Relaxed structures: R3c LiTaO3(11-20) on Ia-3 Gd2O3(110)

2 cells of LiTaO3(11-20) on 1 of Gd2O3(110), with [1-100] along [1-1-1]; the film is strained by +4.8% and −4.6% in the plane and +0.5% along its normal. The learned potential PET-MAD placed the film on the substrate, for up to three pairs of terminations. DFT then relaxed up to 6 Å on each side of the interface, with the rest of the substrate held and the rest of the film rigid, and the same atoms of each slab alone.

The strained slab of R3c LiTaO3(11-20) alone (32 Li, 96 O and 32 Ta atoms), relaxed in r2SCAN+rVV10:
160
Lattice="9.281 0 0 -3.0936 8.7502 0 0 0 33.6" pbc="T T F"
O -0.847 3.024 6.731
O 2.245 7.396 6.736
O 2.817 0.587 6.832
O 5.911 4.963 6.829
O 2.155 3.411 7.071
O 5.248 7.787 7.072
Li 6.546 3.16 7.421
Li 0.357 7.534 7.439
O 5.4 1.314 7.643
Ta 0.371 3.96 7.647
O -0.788 5.689 7.646
Ta 3.464 8.334 7.648
Ta 3.502 1.962 7.723
Ta 6.595 6.336 7.722
Li 0.082 0.714 7.866
Li 3.174 5.091 7.866
O 4.271 3.728 8.712
O -1.916 8.102 8.712
O 0.308 2.68 9.02
O 3.404 7.056 9.022
O 7.665 0.686 9.16
O 1.478 5.064 9.158
O 2.908 1.488 9.424
O 6.001 5.862 9.423
O 6.871 3.336 9.697
O 0.685 7.712 9.696
Ta 8.165 2.075 10.334
Ta 5.077 4.216 10.331
Ta 1.979 6.45 10.334
Ta -1.11 8.591 10.331
Li 1.71 3.071 10.358
Li 4.805 7.457 10.355
Li 4.673 0.772 10.572
Li -1.515 5.146 10.572
O 0.595 0.987 10.961
O 3.687 5.361 10.962
O -0.344 3.727 11.336
O 2.749 8.102 11.336
O 4.76 2.635 11.372
O -1.427 7.01 11.372
O 3.158 0.503 11.921
O 6.251 4.878 11.921
O 7.433 1.512 11.998
O 1.245 5.887 11.998
O 2.18 3.252 12.307
O 5.274 7.627 12.307
Ta 3.54 2.084 12.931
Li 6.3 3.031 12.936
Ta 6.634 6.459 12.931
Li 0.113 7.406 12.936
Li 0.112 0.84 12.963
Ta 0.446 4.271 12.965
Li 3.205 5.215 12.963
Ta 3.54 8.646 12.965
O 5.272 1.062 13.588
O -0.915 5.437 13.588
O 4.348 3.721 13.859
O -1.839 8.097 13.859
O 0.109 2.666 13.969
O 3.202 7.041 13.969
O 7.842 0.479 14.495
O 1.655 4.854 14.495
O 2.797 1.534 14.603
O 5.89 5.909 14.603
O 6.821 3.252 14.878
O 0.634 7.627 14.878
Li 4.752 0.84 15.533
Ta 8.181 2.084 15.501
Li 1.66 3.031 15.507
Ta 5.087 4.271 15.535
Li -1.435 5.215 15.533
Ta 1.994 6.459 15.501
Li 4.754 7.406 15.507
Ta -1.1 8.646 15.535
O 0.632 1.062 16.158
O 3.725 5.437 16.158
O -0.293 3.721 16.429
O 2.801 8.097 16.429
O 4.749 2.666 16.539
O -1.438 7.041 16.539
O 3.202 0.479 17.065
O 6.295 4.854 17.065
O 7.437 1.534 17.174
O 1.25 5.909 17.174
O 2.18 3.252 17.448
O 5.274 7.627 17.448
Li 0.112 0.84 18.103
Ta 3.54 2.084 18.071
Li 6.3 3.031 18.077
Ta 0.446 4.271 18.105
Li 3.205 5.215 18.103
Ta 6.634 6.459 18.071
Li 0.113 7.406 18.077
Ta 3.54 8.646 18.105
O 5.272 1.062 18.728
O -0.915 5.437 18.728
O 4.348 3.721 19
O -1.839 8.097 19
O 0.109 2.666 19.11
O 3.202 7.041 19.11
O 7.842 0.479 19.635
O 1.655 4.854 19.635
O 2.797 1.534 19.744
O 5.89 5.909 19.744
O 6.821 3.252 20.018
O 0.634 7.627 20.018
Ta 8.181 2.084 20.642
Li 1.66 3.031 20.647
Ta 1.994 6.459 20.642
Li 4.754 7.406 20.647
Li 4.752 0.84 20.673
Ta 5.087 4.271 20.675
Li -1.435 5.215 20.673
Ta -1.1 8.646 20.675
O 0.632 1.062 21.298
O 3.725 5.437 21.298
O -0.3 3.708 21.597
O 2.794 8.083 21.597
O 4.711 2.687 21.681
O -1.477 7.062 21.681
O 3.215 0.448 22.23
O 6.309 4.823 22.23
O 7.401 1.542 22.279
O 1.214 5.917 22.279
O 2.141 3.167 22.634
O 5.235 7.542 22.634
Li 6.211 2.955 23.035
Li 0.024 7.33 23.035
Li 0.152 0.925 23.255
Ta 3.528 2.029 23.267
Ta 0.43 4.26 23.264
Li 3.246 5.3 23.255
Ta 6.622 6.404 23.267
Ta 3.524 8.635 23.264
O 5.325 1.138 23.909
O -0.862 5.513 23.909
O 4.466 3.672 24.174
O -1.721 8.047 24.174
O -0.06 2.852 24.42
O 3.034 7.227 24.42
O 8.043 0.471 24.588
O 1.856 4.846 24.588
O 2.734 1.546 24.892
O 5.828 5.921 24.892
Li 1.623 2.909 25.704
Li 4.716 7.284 25.704
Ta 5.056 4.145 25.875
Ta -1.131 8.52 25.875
Ta 8.102 1.766 25.952
O 6.962 3.51 25.953
Ta 1.915 6.141 25.952
O 0.775 7.885 25.953
Li 4.984 0.958 26.133
Li -1.204 5.333 26.133
O 0.603 1.212 26.526
O 3.697 5.587 26.526
O 4.386 2.764 26.77
O -1.802 7.139 26.77
O 6.869 0.841 26.859
O 0.681 5.216 26.859
